Relaxed crystal structures

Tl2CS3 (C2/c), relaxed in r2SCAN+rVV10:
{"group": "C2/c", "cell": {"a": 11.361, "b": 6.229, "c": 9.116, "beta": 118.25}, "sites": [["Tl", "8f", 0.1614, 0.3238, 0.1299], ["C", "4e", 0, 0.9543, 0.25], ["S", "4e", 0, 0.6782, 0.25], ["S", "8f", 0.1128, 0.0935, 0.4213]]}

Na2CS3 (C2/c), relaxed in r2SCAN+rVV10:
{"group": "C2/c", "cell": {"a": 9.886, "b": 6.266, "c": 8.423, "beta": 107.54}, "sites": [["Na", "8f", 0.1312, 0.301, 0.1094], ["C", "4e", 0, 0.9171, 0.25], ["S", "4e", 0, 0.6422, 0.25], ["S", "8f", 0.1328, 0.0556, 0.3917]]}

GeSi3C4 (P63mc), relaxed in r2SCAN+rVV10:
{"group": "P6_3mc", "cell": {"a": 6.213, "c": 5.109}, "sites": [["Ge", "2b", "1/3", "2/3", 0], ["Si", "6c", 0.8348, 0.1652, -0.0008], ["C", "2b", "1/3", "2/3", 0.3885], ["C", "6c", 0.838, 0.162, 0.3699]]}

MgAl2CS2 (P-3m1), relaxed in r2SCAN+rVV10:
{"group": "P-3m1", "cell": {"a": 3.432, "c": 9.148}, "sites": [["C", "1a", 0, 0, 0], ["Al", "2d", "1/3", "2/3", 0.1065], ["S", "2d", "1/3", "2/3", 0.3403], ["Mg", "1b", 0, 0, 0.5]]}

Al12C5S8 (I-4), relaxed in r2SCAN+rVV10:
{"group": "I-4", "cell": {"a": 12.669, "c": 5.018}, "sites": [["C", "2a", 0, 0, 0], ["C", "8g", 0.1567, 0.2264, 0.0062], ["Al", "8g", 0.0783, 0.112, 0.1841], ["Al", "8g", 0.268, 0.1804, 0.7581], ["Al", "8g", 0.056, 0.3042, 0.7965], ["S", "8g", 0.1935, 0.0371, 0.5015], ["S", "8g", 0.3885, 0.0773, 0.9889]]}

GeSi4C5 (P63mc), relaxed in r2SCAN+rVV10:
{"group": "P6_3mc", "cell": {"a": 3.101, "c": 25.484}, "sites": [["Ge", "2b", "1/3", "2/3", 0], ["C", "2b", "1/3", "2/3", 0.0781], ["Si", "2b", "1/3", "2/3", 0.6021], ["C", "2b", "1/3", "2/3", 0.6765], ["Si", "2b", "1/3", "2/3", 0.2009], ["C", "2b", "1/3", "2/3", 0.2753], ["Si", "2b", "1/3", "2/3", 0.7997], ["C", "2b", "1/3", "2/3", 0.8741], ["Si", "2b", "1/3", "2/3", 0.3984], ["C", "2b", "1/3", "2/3", 0.4723]]}

GeSi3C4 (P63mc), relaxed in r2SCAN+rVV10:
{"group": "P6_3mc", "cell": {"a": 6.22, "c": 10.192}, "sites": [["Ge", "2a", 0, 0, 0], ["Si", "6c", 0.4999, 0.5001, -0.0008], ["C", "2a", 0, 0, 0.1942], ["C", "6c", 0.5043, 0.4957, 0.1841], ["Ge", "2b", "1/3", "2/3", 0.2489], ["Si", "6c", 0.8318, 0.1682, 0.2494], ["C", "2b", "1/3", "2/3", 0.4419], ["C", "6c", 0.8284, 0.1716, 0.4357]]}

GeSi3C4 (I-42m), relaxed in r2SCAN+rVV10:
{"group": "I-42m", "cell": {"a": 4.404, "c": 8.802}, "sites": [["Ge", "2a", 0, 0, 0], ["Si", "2b", 0, 0, 0.5], ["Si", "4d", 0, 0.5, 0.25], ["C", "8i", 0.2588, 0.2588, 0.1284]]}

GeSi3C4 (Pmn21), relaxed in r2SCAN+rVV10:
{"group": "Pmn2_1", "cell": {"a": 6.213, "b": 5.381, "c": 5.109}, "sites": [["Ge", "2a", 0, 0.8343, 0], ["Si", "2a", 0, 0.1706, 0.499], ["Si", "4b", 0.2502, 0.3348, -0.0009], ["C", "2a", 0, 0.8362, 0.3887], ["C", "2a", 0, 0.179, 0.8698], ["C", "4b", 0.2421, 0.3382, 0.3698]]}
